Relaxed surfaces of Re4As6Se3 (R3m)

Miller indices refer to the conventional cell with roughly a = 7.2 Å, c = 17.6 Å. A slab's termination, or an adsorbate's site, needn't be the most stable one. Unless it was free, the lattice is the bulk crystal's, which may come from another functional.

A (01-12) slab with H added as an adsorbate (As12HRe8Se6), relaxed in r2SCAN with the first 13 atoms held:
27
Lattice="0 7.0953 0 -7.0971 0 0 0 0 22.422" pbc="T T F"
As -3.523 0 5.767
Se -3.046 3.548 6.029
As -6.264 0 6.077
As -6.899 3.548 6.051
Re -4.969 2.109 6.528
Re -4.969 4.986 6.528
As -1.498 0 7.324
Re -6.385 3.548 8.463
Re -3.545 3.548 8.462
Se -4.971 1.603 8.829
Se -4.971 5.492 8.829
As -1.421 2.036 8.894
As -1.421 5.06 8.894
As -3.354 0 10.977
As -7.004 3.548 11.048
As -2.937 3.548 11.042
Se -6.588 0 11.069
Re -1.413 1.437 11.464
Re -1.413 5.658 11.464
As -4.97 3.548 12.521
Re -2.952 0 13.327
Re -0.093 0 13.449
As -5.008 1.412 13.898
Se -1.533 1.912 13.88
Se -1.533 5.183 13.88
As -5.008 5.683 13.898
H -7.055 0 15.121

A (01-12) slab with H added as an adsorbate (As12HRe8Se6), relaxed in r2SCAN with the first 13 atoms held:
27
Lattice="0 7.0953 0 -7.0971 0 0 0 0 22.422" pbc="T T F"
As -4.989 1.411 5.946
As -4.989 5.684 5.946
Se -1.433 1.912 6.035
Se -1.433 5.183 6.035
Re -7.081 0 6.53
Re -2.872 0 6.528
As -4.983 3.548 7.327
Re -1.415 1.42 8.45
Re -1.415 5.675 8.45
Se -6.574 0 8.826
As -3.38 0 8.835
As -7.012 3.548 8.894
As -2.933 3.548 8.889
As -1.413 2.02 11.046
As -1.412 5.06 11.04
Se -4.954 5.458 10.987
Se -4.956 1.605 11.074
Re -6.386 3.536 11.442
Re -3.528 3.54 11.458
As -1.462 7.08 12.533
Re -4.978 5.07 13.323
Re -4.977 2.206 13.46
As -6.336 0.006 13.851
As -3.567 0.028 13.945
As -6.923 3.644 13.857
Se -3.061 3.64 13.888
H -5.063 2.098 15.132

A (01-12) slab with H added as an adsorbate (As12HRe8Se6), relaxed in r2SCAN with the first 13 atoms held:
27
Lattice="0 7.0953 0 -7.0971 0 0 0 0 22.422" pbc="T T F"
As -3.523 0 5.767
Se -3.046 3.548 6.029
As -6.264 0 6.077
As -6.899 3.548 6.051
Re -4.969 2.109 6.528
Re -4.969 4.986 6.528
As -1.498 0 7.324
Re -6.385 3.548 8.463
Re -3.545 3.548 8.462
Se -4.971 1.603 8.829
Se -4.971 5.492 8.829
As -1.421 2.036 8.894
As -1.421 5.06 8.894
As -7.003 3.546 11.033
As -2.953 3.548 11.034
As -3.357 7.093 11.036
Se -6.604 0.004 11.054
Re -1.421 1.45 11.472
Re -1.416 5.65 11.489
As -4.987 3.444 12.549
Re -2.862 0.022 13.381
Re 0.001 0.023 13.385
As -4.983 5.699 13.744
Se -1.435 1.942 13.891
Se -1.434 5.225 13.948
As -4.995 1.351 14.03
H -4.98 5.056 15.117
